Relaxed structures: Pm-3m HfRu(110) on I4/mmm Ba2ZrO4(001)

6 cells of HfRu(110) on 5 of Ba2ZrO4(001), with [001] along [2-10]; the film is strained by +2.7% and −3.2% in the plane and −0.2% along its normal. The learned potential PET-MAD placed the film on the substrate, for up to three pairs of terminations. DFT then relaxed up to 6 Å on each side of the interface, with the rest of the substrate held and the rest of the film rigid, and the same atoms of each slab alone.

The interface (30 Ba, 36 Hf, 60 O, 36 Ru and 15 Zr atoms), relaxed in r2SCAN+rVV10:
177
Lattice="4.1816 8.3632 0 -8.3632 4.1816 0 0 0 44.8" pbc="T T F"
O -4.193 4.186 6.552
O -0.012 4.186 6.552
O -4.193 8.367 6.552
O -0.012 8.367 6.552
O 4.17 8.367 6.552
Ba -2.087 2.093 6.67
Ba -6.269 6.275 6.67
Ba -2.087 6.275 6.67
Ba 2.094 6.275 6.67
Ba -2.087 10.457 6.67
Zr -0.003 0.002 8.616
O -4.188 2.093 8.622
O -0.007 2.093 8.622
O -6.277 4.179 8.62
Zr -4.185 4.184 8.616
O -2.095 4.179 8.62
Zr -0.003 4.184 8.616
O 2.086 4.179 8.62
O -4.188 6.275 8.622
O -0.007 6.275 8.622
Zr -4.185 8.366 8.616
O -2.095 8.36 8.62
Zr -0.003 8.366 8.616
O 2.086 8.36 8.62
O -4.188 10.457 8.622
Ba -2.094 2.091 10.625
Ba -6.276 6.273 10.625
Ba -2.094 6.273 10.625
Ba 2.088 6.273 10.625
Ba -2.094 10.454 10.625
O -0.005 0.008 10.767
O -4.187 4.19 10.767
O -0.005 4.19 10.767
O -4.187 8.371 10.767
O -0.005 8.371 10.767
O -2.091 2.091 13.229
O -6.272 6.272 13.229
O -2.091 6.272 13.229
O 2.091 6.272 13.229
O -2.091 10.454 13.229
Ba 0 0 13.366
Ba -4.182 4.182 13.366
Ba 0 4.182 13.366
Ba -4.182 8.363 13.366
Ba 0 8.363 13.366
O -4.182 2.091 15.348
Zr -2.091 2.091 15.348
O 0 2.091 15.348
O -6.272 4.182 15.348
O -2.091 4.182 15.348
O 2.091 4.182 15.348
Zr -6.272 6.272 15.348
O -4.182 6.272 15.348
Zr -2.091 6.272 15.348
O 0 6.272 15.348
Zr 2.091 6.272 15.348
O -2.091 8.363 15.348
O 2.091 8.363 15.348
O -4.182 10.454 15.348
Zr -2.091 10.454 15.348
Ba 0 0 17.331
Ba -4.182 4.182 17.331
Ba 0 4.182 17.331
Ba -4.182 8.363 17.331
Ba 0 8.363 17.331
O -2.091 2.091 17.467
O -6.272 6.272 17.467
O -2.091 6.272 17.467
O 2.091 6.272 17.467
O -2.091 10.454 17.467
O 0.005 4.179 19.837
O -4.256 4.279 20.023
O -4.095 8.26 20.021
O -0.06 8.433 19.986
O -4.113 12.468 19.985
Ba -2.067 2.093 20.08
Ba -6.243 6.237 20.086
Ba -2.113 6.303 20.087
Ba 2.075 6.265 20.079
Ba -2.088 10.451 20.097
O -2.076 4.191 21.864
O -6.276 8.347 21.858
O 0.039 2.032 21.98
O -4.195 2.122 21.974
Zr 0.006 4.177 21.967
O -0.029 6.324 21.983
O 2.095 8.36 22.035
O -4.158 10.417 21.974
Zr -4.117 4.166 22.114
Zr -4.237 8.372 22.115
Zr -0.007 8.433 22.058
Zr -4.165 12.469 22.058
O -6.245 4.173 22.244
O -2.109 8.364 22.244
O -4.177 6.269 22.292
Ba -1.773 2.026 24.022
O 0.014 4.173 23.959
Ba -2.019 6.223 24.008
Ba -6.329 6.308 24.009
Ba 1.782 6.331 24.023
Ba -2.086 10.45 24.07
O -3.589 3.985 24.299
O -4.765 8.553 24.293
O 0.101 8.74 24.3
O -4.271 12.163 24.299
Hf -3.218 3.899 26.389
Hf -5.126 8.645 26.384
Hf 0.09 9.115 26.389
Hf -4.259 11.788 26.389
Ru -0.03 4.19 26.832
Ru -1.48 1.493 26.958
Ru -5.727 3.522 26.974
Ru -4.182 6.273 27.039
Ru 1.483 6.861 26.956
Ru -2.633 9.03 26.974
Hf -6.949 6.049 27.104
Hf -1.415 6.499 27.098
Hf 0.814 5.501 29.044
Hf 2.096 8.356 29.022
Hf -2.084 10.451 29.035
Ru -3.527 2.411 29.091
Hf -0.808 2.848 29.051
Ru -7.691 4.56 29.128
Hf -4.844 4.833 29.119
Hf -3.509 7.706 29.121
Ru -0.662 7.978 29.128
Ru -4.826 10.125 29.09
Ru -2.106 5.191 29.168
Ru -6.244 7.342 29.175
Hf 0.011 9.403 31.336
Hf -4.181 11.494 31.336
Ru -1.398 1.389 31.375
Ru -5.58 3.476 31.39
Hf -2.79 3.814 31.379
Ru 0.006 4.176 31.38
Hf -6.983 5.925 31.359
Ru -4.173 6.266 31.393
Hf -1.367 6.609 31.357
Ru 1.409 6.962 31.374
Hf -5.562 8.72 31.379
Ru -2.771 9.059 31.39
Ru -3.478 2.434 33.63
Hf -0.69 2.782 33.63
Ru -7.66 4.524 33.63
Hf -4.872 4.873 33.63
Ru -2.084 5.221 33.63
Hf 0.704 5.57 33.63
Ru -6.266 7.312 33.63
Hf -3.478 7.661 33.63
Ru -0.69 8.009 33.63
Hf 2.098 8.358 33.63
Ru -4.872 10.1 33.63
Hf -2.084 10.448 33.63
Ru -1.386 1.386 35.916
Ru -5.568 3.477 35.916
Ru 0.008 4.174 35.916
Ru -4.174 6.265 35.916
Ru 1.402 6.962 35.916
Ru -2.78 9.053 35.916
Hf -2.778 3.829 35.952
Hf -6.959 5.92 35.952
Hf -1.384 6.617 35.952
Hf -5.565 8.708 35.952
Hf 0.01 9.405 35.952
Hf -4.171 11.495 35.952
Ru -3.473 2.432 38.019
Ru -7.655 4.523 38.019
Ru -2.079 5.22 38.019
Ru -6.261 7.31 38.019
Ru -0.685 8.007 38.019
Ru -4.867 10.098 38.019
Hf -0.688 2.786 38.221
Hf -4.869 4.877 38.221
Hf 0.706 5.574 38.221
Hf -3.475 7.665 38.221
Hf 2.1 8.362 38.221
Hf -2.082 10.452 38.221

The strained slab of Pm-3m HfRu(110) alone (36 Hf and 36 Ru atoms), relaxed in r2SCAN+rVV10:
72
Lattice="4.1816 8.3632 0 -8.3632 4.1816 0 0 0 25.6" pbc="T T F"
Hf -2.777 3.826 7.12
Hf -6.957 5.917 7.12
Hf -1.382 6.614 7.12
Hf -5.564 8.705 7.12
Hf 0.011 9.401 7.12
Hf -4.17 11.492 7.12
Ru -1.383 1.387 7.279
Ru -5.563 3.477 7.279
Ru 0.012 4.175 7.279
Ru -4.17 6.266 7.279
Ru 1.405 6.963 7.279
Ru -2.777 9.054 7.279
Ru -3.473 2.433 9.404
Hf -0.685 2.781 9.379
Ru -7.654 4.524 9.404
Hf -4.867 4.872 9.38
Ru -2.079 5.221 9.404
Hf 0.709 5.569 9.38
Ru -6.26 7.311 9.404
Hf -3.473 7.66 9.38
Ru -0.685 8.008 9.404
Hf 2.102 8.357 9.38
Ru -4.867 10.099 9.404
Hf -2.079 10.447 9.38
Ru -1.382 1.387 11.686
Ru -5.564 3.478 11.686
Hf -2.776 3.827 11.667
Ru 0.012 4.175 11.686
Hf -6.957 5.918 11.667
Ru -4.17 6.266 11.686
Hf -1.382 6.614 11.667
Ru 1.406 6.963 11.686
Hf -5.564 8.705 11.667
Ru -2.776 9.054 11.686
Hf 0.012 9.402 11.667
Hf -4.17 11.493 11.667
Ru -3.473 2.433 13.933
Hf -0.685 2.781 13.933
Ru -7.655 4.524 13.933
Hf -4.867 4.872 13.933
Ru -2.079 5.221 13.933
Hf 0.709 5.569 13.933
Ru -6.261 7.311 13.933
Hf -3.473 7.66 13.933
Ru -0.685 8.008 13.933
Hf 2.102 8.357 13.933
Ru -4.867 10.099 13.933
Hf -2.079 10.448 13.933
Ru -1.381 1.386 16.218
Ru -5.563 3.477 16.218
Ru 0.013 4.173 16.218
Ru -4.169 6.264 16.218
Ru 1.406 6.961 16.218
Ru -2.775 9.052 16.218
Hf -2.773 3.828 16.254
Hf -6.954 5.919 16.254
Hf -1.379 6.616 16.254
Hf -5.561 8.707 16.254
Hf 0.015 9.404 16.254
Hf -4.167 11.495 16.254
Ru -3.468 2.431 18.321
Ru -7.65 4.522 18.321
Ru -2.074 5.219 18.321
Ru -6.256 7.31 18.321
Ru -0.68 8.007 18.321
Ru -4.862 10.097 18.321
Hf -0.683 2.785 18.523
Hf -4.864 4.876 18.523
Hf 0.711 5.573 18.523
Hf -3.47 7.664 18.523
Hf 2.105 8.361 18.523
Hf -2.077 10.452 18.523
